Relaxed structures from a DFT study of Ga on Ge's site at the 30° Shockley partial in Ge (Fd-3m)

They can include metastable forms and reference structures, such as a clean host or a free molecule. Learned potentials proposed many of the starting structures, and made any amorphous part.

The defect in the perfect supercell (GaGe575, charge -1), relaxed in r2SCAN:
576
Lattice="20.8635 -19.6703 0 20.8635 19.6703 0 0 0 16.0607" pbc="T T T"
Ge 20.863 -17.213 0
Ge 23.181 -16.392 0
Ge 16.228 -13.934 0
Ge 23.182 -13.933 0
Ge 18.545 -13.113 0
Ge 25.499 -13.113 0
Ge 11.591 -10.656 0
Ge 18.546 -10.655 0
Ge 25.502 -10.654 0
Ge 13.909 -9.835 0
Ge 20.864 -9.835 0
Ge 13.909 -7.377 0
Ge 20.864 -7.376 0
Ge 27.815 -7.373 0.007
Ge 9.272 -6.557 0
Ge 16.227 -6.557 0
Ge 23.182 -6.557 0
Ge 9.273 -4.098 0
Ge 16.228 -4.098 0
Ge 23.184 -4.098 0
Ge 4.634 -3.278 0
Ge 11.591 -3.278 0
Ge 18.546 -3.279 0
Ge 25.503 -3.28 -0.001
Ge 4.636 -0.82 0
Ge 11.591 -0.819 0
Ge 18.546 -0.82 0
Ge 25.502 -0.822 0
Ge 32.45 -0.819 0.006
Ge 39.407 -0.824 -0.001
Ge 6.954 0.001 0
Ge 13.909 0.002 0
Ge 20.864 0 0
Ge 27.821 -0.002 -0.001
Ge 6.955 2.459 0
Ge 13.909 2.46 0
Ge 20.863 2.459 0
Ge 27.819 2.456 0
Ge 34.772 2.455 0
Ge 9.273 3.281 0
Ge 16.227 3.28 -0.001
Ge 23.182 3.279 0
Ge 30.136 3.278 0
Ge 37.09 3.278 0
Ge 9.275 5.739 -0.001
Ge 16.225 5.739 -0.001
Ge 23.181 5.737 0
Ge 30.136 5.736 0
Ge 11.592 6.567 -0.001
Ge 18.543 6.56 0
Ge 25.499 6.557 0
Ge 32.454 6.556 0
Ge 18.54 9.019 -0.002
Ge 25.499 9.015 0
Ge 20.86 9.836 0
Ge 27.817 9.835 0
Ge 13.916 9.852 0.012
Ge 20.86 12.295 -0.001
Ge 27.818 12.294 0
Ge 16.213 13.1 0.012
Ge 23.179 13.113 0
Ge 23.18 15.572 0
Ge 18.535 16.387 -0.001
Ge 20.861 19.669 0
Ge 19.703 -16.393 2.007
Ge 19.704 -13.934 2.008
Ge 26.661 -13.932 2.007
Ge 15.068 -13.114 2.008
Ge 22.022 -13.114 2.008
Ge 15.068 -10.655 2.008
Ge 22.023 -10.655 2.008
Ge 28.982 -10.651 2.005
Ge 10.431 -9.835 2.007
Ge 17.386 -9.835 2.007
Ge 24.341 -9.835 2.008
Ge 10.432 -7.377 2.007
Ge 17.387 -7.376 2.008
Ge 24.337 -7.376 2.01
Ge 31.302 -7.37 1.997
Ge 12.75 -6.557 2.007
Ge 19.705 -6.557 2.007
Ge 26.653 -6.558 2.01
Ge 33.631 -6.57 1.999
Ge 5.795 -4.098 2.007
Ge 12.75 -4.098 2.007
Ge 19.706 -4.099 2.007
Ge 26.663 -4.099 2.007
Ge 33.609 -4.107 1.997
Ge 8.113 -3.278 2.008
Ge 15.068 -3.278 2.007
Ge 22.024 -3.279 2.007
Ge 28.984 -3.283 2.001
Ge 35.927 -3.285 2.002
Ge 1.159 -0.821 2.007
Ge 8.114 -0.82 2.008
Ge 15.068 -0.819 2.007
Ge 22.024 -0.82 2.007
Ge 28.979 -0.823 2.007
Ge 35.929 -0.826 2.005
Ge 3.476 0 2.008
Ge 10.431 0.001 2.008
Ge 17.387 0 2.007
Ge 24.342 -0.001 2.007
Ge 31.295 0.005 2.009
Ge 38.247 -0.003 2.006
Ge 3.478 2.459 2.008
Ge 10.432 2.459 2.007
Ge 17.386 2.459 2.007
Ge 24.341 2.458 2.007
Ge 31.293 2.461 2.01
Ge 38.249 2.456 2.007
Ge 5.795 3.28 2.008
Ge 12.75 3.281 2.007
Ge 19.704 3.28 2.007
Ge 26.66 3.277 2.007
Ge 33.613 3.277 2.007
Ge 12.75 5.739 2.006
Ge 19.703 5.738 2.007
Ge 26.659 5.736 2.007
Ge 33.613 5.736 2.008
Ge 8.115 6.56 2.006
Ge 15.071 6.553 2.012
Ge 22.021 6.558 2.007
Ge 28.977 6.557 2.008
Ge 15.067 9.008 2.007
Ge 22.021 9.016 2.007
Ge 28.977 9.015 2.007
Ge 10.436 9.841 2.002
Ge 17.384 9.837 2.009
Ge 24.339 9.835 2.008
Ge 17.393 12.297 2.006
Ge 24.34 12.294 2.007
Ge 19.708 13.112 2.012
Ge 26.658 13.114 2.007
Ge 19.702 15.571 2.006
Ge 22.02 16.391 2.008
Ge 20.863 -17.213 4.015
Ge 23.181 -16.392 4.015
Ge 16.227 -13.935 4.015
Ge 23.183 -13.933 4.015
Ge 18.544 -13.114 4.015
Ge 25.501 -13.112 4.015
Ge 11.591 -10.655 4.015
Ge 18.546 -10.655 4.015
Ge 25.503 -10.653 4.015
Ge 13.909 -9.835 4.015
Ge 20.863 -9.835 4.015
Ge 27.821 -9.834 4.014
Ge 13.909 -7.377 4.015
Ge 20.862 -7.376 4.016
Ge 27.822 -7.375 4.014
Ge 9.273 -6.557 4.015
Ge 16.226 -6.556 4.015
Ge 23.179 -6.557 4.017
Ge 30.142 -6.56 4.008
Ge 9.273 -4.098 4.015
Ge 16.227 -4.098 4.015
Ge 23.183 -4.098 4.015
Ge 30.139 -4.1 4.013
Ge 37.087 -4.101 4.012
Ge 4.635 -3.278 4.015
Ge 11.591 -3.278 4.015
Ge 18.546 -3.279 4.015
Ge 25.502 -3.279 4.014
Ge 32.459 -3.284 4.008
Ge 4.636 -0.819 4.015
Ge 11.591 -0.82 4.015
Ge 18.546 -0.821 4.014
Ge 25.501 -0.821 4.015
Ge 32.453 -0.824 4.014
Ge 39.407 -0.822 4.014
Ge -0.002 -0.001 4.015
Ge 6.954 0.001 4.015
Ge 13.909 0.001 4.015
Ge 20.864 0 4.015
Ge 27.82 -0.002 4.014
Ge 34.772 -0.004 4.014
Ge 6.956 2.46 4.015
Ge 13.909 2.459 4.015
Ge 20.864 2.459 4.015
Ge 27.818 2.457 4.015
Ge 34.772 2.455 4.015
Ge 9.273 3.281 4.015
Ge 16.229 3.276 4.017
Ge 23.182 3.278 4.015
Ge 30.135 3.281 4.017
Ge 37.089 3.277 4.015
Ge 9.274 5.74 4.014
Ge 16.228 5.733 4.017
Ge 23.181 5.737 4.015
Ge 30.135 5.738 4.016
Ge 11.593 6.561 4.014
Ge 18.545 6.558 4.016
Ge 25.499 6.557 4.015
Ge 32.454 6.557 4.015
Ge 11.592 9.02 4.012
Ge 18.544 9.016 4.015
Ge 25.5 9.015 4.015
Ge 13.912 9.837 4.013
Ge 20.863 9.835 4.016
Ge 27.817 9.836 4.015
Ge 13.904 12.297 4.016
Ge 20.868 12.294 4.017
Ge 27.819 12.294 4.014
Ge 16.226 13.11 4.013
Ge 23.185 13.113 4.017
Ge 23.181 15.572 4.015
Ge 18.542 16.389 4.014
Ge 19.703 -16.393 6.023
Ge 19.704 -13.934 6.023
Ge 26.661 -13.932 6.023
Ge 15.067 -13.114 6.023
Ge 22.022 -13.114 6.023
Ge 15.068 -10.655 6.023
Ge 22.024 -10.655 6.023
Ge 28.98 -10.652 6.023
Ge 10.431 -9.835 6.023
Ge 17.386 -9.835 6.023
Ge 24.342 -9.835 6.023
Ge 10.432 -7.376 6.023
Ge 17.384 -7.376 6.023
Ge 24.343 -7.376 6.023
Ge 31.296 -7.374 6.023
Ge 12.749 -6.556 6.023
Ge 19.702 -6.557 6.023
Ge 26.662 -6.558 6.023
Ge 33.617 -6.56 6.023
Ge 5.795 -4.098 6.023
Ge 12.75 -4.098 6.023
Ge 19.705 -4.098 6.023
Ge 26.662 -4.099 6.023
Ge 33.61 -4.1 6.023
Ge 8.113 -3.278 6.023
Ge 15.068 -3.278 6.023
Ge 22.024 -3.278 6.023
Ge 28.981 -3.282 6.022
Ge 35.93 -3.283 6.023
Ge 1.158 -0.821 6.023
Ge 8.114 -0.819 6.023
Ge 15.068 -0.819 6.023
Ge 22.023 -0.82 6.023
Ge 28.978 -0.823 6.023
Ge 35.929 -0.824 6.023
Ge 3.476 0 6.023
Ge 10.432 0.002 6.023
Ge 17.388 -0.002 6.023
Ge 24.341 0 6.022
Ge 31.297 -0.003 6.023
Ge 38.247 -0.003 6.023
Ge 3.478 2.459 6.023
Ge 10.433 2.46 6.023
Ge 17.388 2.455 6.023
Ge 24.341 2.458 6.023
Ge 31.295 2.456 6.023
Ge 38.249 2.456 6.023
Ge 5.796 3.28 6.023
Ge 12.75 3.281 6.023
Ge 19.705 3.278 6.023
Ge 26.659 3.278 6.023
Ge 33.613 3.277 6.023
Ge 12.75 5.74 6.023
Ge 19.704 5.737 6.023
Ge 26.659 5.737 6.023
Ge 33.613 5.735 6.023
Ge 8.115 6.559 6.023
Ge 15.069 6.558 6.023
Ge 22.023 6.557 6.023
Ge 28.976 6.56 6.023
Ge 15.065 9.016 6.023
Ge 22.023 9.015 6.023
Ge 28.976 9.017 6.023
Ge 10.435 9.837 6.023
Ge 17.385 9.836 6.023
Ge 24.341 9.835 6.023
Ge 17.384 12.296 6.023
Ge 24.345 12.294 6.023
Ge 19.704 13.112 6.023
Ge 26.662 13.114 6.023
Ge 19.702 15.571 6.023
Ge 22.02 16.391 6.023
Ge 20.863 -17.213 8.03
Ge 23.181 -16.392 8.03
Ge 16.227 -13.935 8.03
Ge 23.183 -13.933 8.03
Ge 18.544 -13.114 8.03
Ge 25.501 -13.112 8.031
Ge 11.591 -10.655 8.03
Ge 18.545 -10.655 8.03
Ge 25.502 -10.653 8.03
Ge 13.909 -9.835 8.03
Ge 20.863 -9.835 8.03
Ge 27.821 -9.834 8.032
Ge 13.909 -7.376 8.031
Ge 20.862 -7.377 8.029
Ge 27.821 -7.374 8.031
Ge 9.273 -6.557 8.031
Ge 16.226 -6.556 8.031
Ge 23.179 -6.557 8.028
Ge 30.142 -6.56 8.037
Ge 9.273 -4.098 8.031
Ge 16.227 -4.098 8.03
Ge 23.183 -4.098 8.03
Ge 30.138 -4.1 8.032
Ge 37.086 -4.101 8.033
Ge 4.635 -3.278 8.03
Ge 11.59 -3.278 8.031
Ge 18.546 -3.279 8.031
Ge 25.502 -3.279 8.031
Ge 32.459 -3.283 8.037
Ge 4.636 -0.82 8.03
Ge 11.591 -0.819 8.031
Ge 18.546 -0.821 8.031
Ge 25.501 -0.821 8.03
Ge 32.453 -0.824 8.031
Ge 39.407 -0.822 8.031
Ge -0.002 -0.001 8.031
Ge 6.954 0.001 8.03
Ge 13.909 0.001 8.031
Ge 20.864 0 8.031
Ge 27.82 -0.002 8.031
Ge 34.771 -0.004 8.032
Ge 6.956 2.46 8.03
Ge 13.909 2.46 8.031
Ge 20.864 2.459 8.031
Ge 27.818 2.457 8.03
Ge 34.771 2.455 8.03
Ge 9.273 3.281 8.031
Ge 16.229 3.276 8.029
Ge 23.182 3.278 8.031
Ge 30.135 3.281 8.028
Ge 37.089 3.277 8.03
Ge 9.274 5.74 8.031
Ge 16.228 5.733 8.028
Ge 23.181 5.737 8.031
Ge 30.135 5.739 8.029
Ge 11.592 6.561 8.031
Ge 18.545 6.558 8.03
Ge 25.5 6.557 8.031
Ge 32.454 6.557 8.03
Ge 11.592 9.02 8.034
Ge 18.544 9.016 8.031
Ge 25.5 9.015 8.031
Ge 13.911 9.837 8.032
Ge 20.863 9.835 8.03
Ge 27.817 9.836 8.031
Ge 13.904 12.297 8.03
Ge 20.868 12.294 8.028
Ge 27.819 12.294 8.031
Ge 16.226 13.11 8.032
Ge 23.184 13.113 8.029
Ge 23.181 15.572 8.031
Ge 18.542 16.389 8.031
Ge 19.703 -16.393 10.038
Ge 19.704 -13.934 10.038
Ge 26.661 -13.932 10.038
Ge 15.068 -13.114 10.038
Ge 22.022 -13.114 10.038
Ge 15.068 -10.655 10.038
Ge 22.023 -10.655 10.037
Ge 28.982 -10.651 10.04
Ge 10.431 -9.835 10.038
Ge 17.386 -9.835 10.038
Ge 24.341 -9.835 10.038
Ge 10.432 -7.377 10.039
Ge 17.386 -7.376 10.038
Ge 24.337 -7.376 10.035
Ge 31.302 -7.37 10.049
Ge 12.75 -6.557 10.039
Ge 19.704 -6.557 10.038
Ge 26.653 -6.558 10.036
Ge 33.631 -6.57 10.047
Ge 5.794 -4.098 10.038
Ge 12.75 -4.098 10.038
Ge 19.706 -4.099 10.038
Ge 26.663 -4.099 10.038
Ge 33.608 -4.107 10.049
Ge 8.113 -3.278 10.038
Ge 15.068 -3.278 10.038
Ge 22.024 -3.279 10.038
Ge 28.983 -3.283 10.044
Ge 35.927 -3.285 10.043
Ge 1.158 -0.821 10.038
Ge 8.114 -0.82 10.038
Ge 15.068 -0.819 10.038
Ge 22.024 -0.82 10.038
Ge 28.979 -0.823 10.038
Ge 35.929 -0.826 10.04
Ge 3.476 0 10.038
Ge 10.431 0.001 10.038
Ge 17.387 0.001 10.038
Ge 24.343 -0.001 10.038
Ge 31.294 0.006 10.036
Ge 38.246 -0.003 10.039
Ge 3.478 2.459 10.038
Ge 10.432 2.46 10.038
Ge 17.386 2.459 10.039
Ge 24.341 2.458 10.038
Ge 31.293 2.462 10.035
Ge 38.249 2.456 10.038
Ge 5.795 3.28 10.038
Ge 12.75 3.281 10.038
Ge 19.704 3.28 10.038
Ge 26.66 3.278 10.038
Ge 33.613 3.278 10.038
Ge 12.75 5.74 10.04
Ge 19.703 5.738 10.039
Ge 26.659 5.736 10.038
Ge 33.613 5.736 10.037
Ge 8.115 6.561 10.039
Ge 15.071 6.553 10.034
Ge 22.021 6.558 10.038
Ge 28.977 6.557 10.038
Ge 15.067 9.008 10.039
Ge 22.021 9.016 10.039
Ge 28.977 9.016 10.038
Ge 10.436 9.841 10.044
Ge 17.383 9.837 10.037
Ge 24.339 9.835 10.038
Ge 17.393 12.297 10.039
Ge 24.34 12.294 10.039
Ge 19.708 13.112 10.034
Ge 26.658 13.114 10.039
Ge 19.701 15.571 10.04
Ge 22.019 16.391 10.038
Ge 20.863 -17.213 12.046
Ge 23.18 -16.392 12.045
Ge 16.227 -13.934 12.045
Ge 23.182 -13.934 12.045
Ge 18.545 -13.113 12.046
Ge 25.499 -13.113 12.045
Ge 11.591 -10.656 12.046
Ge 18.546 -10.655 12.045
Ge 25.502 -10.654 12.045
Ge 13.909 -9.835 12.046
Ge 20.864 -9.835 12.046
Ge 27.819 -9.833 12.047
Ge 13.909 -7.377 12.046
Ge 20.864 -7.376 12.045
Ge 27.815 -7.373 12.038
Ge 9.272 -6.557 12.046
Ge 16.227 -6.557 12.046
Ge 23.182 -6.557 12.046
Ge 9.272 -4.098 12.046
Ge 16.228 -4.098 12.046
Ge 23.184 -4.098 12.045
Ge 30.148 -4.107 12.047
Ge 4.634 -3.278 12.046
Ge 11.59 -3.278 12.046
Ge 18.546 -3.279 12.046
Ge 25.503 -3.28 12.046
Ge 4.636 -0.82 12.046
Ge 11.591 -0.819 12.046
Ge 18.546 -0.82 12.046
Ge 25.502 -0.822 12.046
Ge 32.45 -0.819 12.039
Ge 39.407 -0.823 12.046
Ge 6.954 0.001 12.046
Ge 13.909 0.002 12.046
Ge 20.864 0 12.046
Ge 27.821 -0.002 12.046
Ge 34.77 -0.002 12.048
Ge 6.955 2.459 12.046
Ge 13.909 2.46 12.046
Ge 20.863 2.459 12.046
Ge 27.819 2.456 12.046
Ge 34.772 2.456 12.045
Ge 9.273 3.281 12.046
Ge 16.227 3.281 12.046
Ge 23.182 3.279 12.046
Ge 30.136 3.279 12.046
Ge 37.09 3.278 12.046
Ge 9.275 5.739 12.046
Ge 16.225 5.739 12.047
Ge 23.181 5.737 12.046
Ge 30.136 5.737 12.046
Ge 11.592 6.567 12.047
Ge 18.543 6.56 12.046
Ge 25.499 6.557 12.046
Ge 32.454 6.556 12.046
Ge 18.54 9.019 12.047
Ge 25.499 9.015 12.046
Ge 20.86 9.836 12.046
Ge 27.817 9.836 12.046
Ge 13.916 9.852 12.034
Ge 20.86 12.295 12.047
Ge 27.818 12.294 12.046
Ge 16.213 13.101 12.034
Ge 23.179 13.113 12.046
Ge 23.18 15.572 12.046
Ge 18.535 16.387 12.047
Ge 20.86 19.669 12.046
Ge 30.132 -6.569 12.063
Ge 37.082 -4.107 12.054
Ge 32.465 -3.271 12.063
Ge 11.596 9.025 12.054
Ge 13.896 12.302 12.07
Ge 19.706 -16.389 14.053
Ge 19.707 -13.931 14.053
Ge 26.656 -13.937 14.053
Ge 15.068 -13.114 14.053
Ge 22.024 -13.111 14.053
Ge 15.069 -10.656 14.053
Ge 22.025 -10.653 14.053
Ge 28.978 -10.663 14.053
Ge 10.431 -9.835 14.053
Ge 17.386 -9.835 14.053
Ge 24.343 -9.834 14.053
Ge 31.281 -9.819 14.053
Ge 10.432 -7.377 14.053
Ge 17.387 -7.377 14.053
Ge 24.343 -7.375 14.053
Ge 31.32 -7.368 14.053
Ge 12.75 -6.557 14.053
Ge 19.705 -6.557 14.053
Ge 26.661 -6.559 14.053
Ga 33.613 -6.558 14.054
Ge 5.795 -4.098 14.053
Ge 12.75 -4.098 14.053
Ge 19.706 -4.099 14.053
Ge 26.665 -4.1 14.053
Ge 33.613 -4.126 14.053
Ge 8.113 -3.278 14.053
Ge 15.068 -3.278 14.053
Ge 22.024 -3.279 14.053
Ge 28.985 -3.284 14.053
Ge 35.911 -3.272 14.053
Ge 1.157 -0.822 14.053
Ge 8.114 -0.819 14.053
Ge 15.069 -0.819 14.053
Ge 22.024 -0.82 14.053
Ge 28.981 -0.825 14.053
Ge 35.939 -0.819 14.053
Ge 3.474 -0.002 14.053
Ge 10.432 0.002 14.053
Ge 17.387 0 14.053
Ge 24.343 -0.001 14.053
Ge 31.298 -0.001 14.053
Ge 38.251 0.005 14.053
Ge 3.475 2.456 14.053
Ge 10.433 2.46 14.053
Ge 17.386 2.459 14.053
Ge 24.341 2.458 14.053
Ge 31.295 2.456 14.053
Ge 38.253 2.461 14.053
Ge 5.792 3.276 14.053
Ge 12.75 3.283 14.053
Ge 19.704 3.28 14.053
Ge 26.66 3.278 14.053
Ge 33.613 3.276 14.053
Ge 12.75 5.741 14.053
Ge 19.702 5.739 14.053
Ge 26.659 5.736 14.053
Ge 33.613 5.735 14.053
Ge 8.108 6.553 14.053
Ge 15.067 6.566 14.053
Ge 22.021 6.558 14.053
Ge 28.977 6.557 14.053
Ge 15.057 9.025 14.053
Ge 22.02 9.017 14.053
Ge 28.977 9.015 14.053
Ge 17.378 9.84 14.053
Ge 24.339 9.835 14.053
Ge 17.373 12.299 14.053
Ge 24.34 12.294 14.053
Ge 19.694 13.111 14.053
Ge 26.658 13.114 14.053
Ge 19.7 15.57 14.053
Ge 22.017 16.39 14.053
Ge 30.132 -6.569 16.043
Ge 32.465 -3.271 16.043
Ge 13.896 12.302 16.037
Ge 27.819 -9.833 16.058
Ge 30.148 -4.107 16.059
Ge 37.082 -4.107 16.052
Ge 34.771 -0.002 16.058
Ge 11.596 9.026 16.052
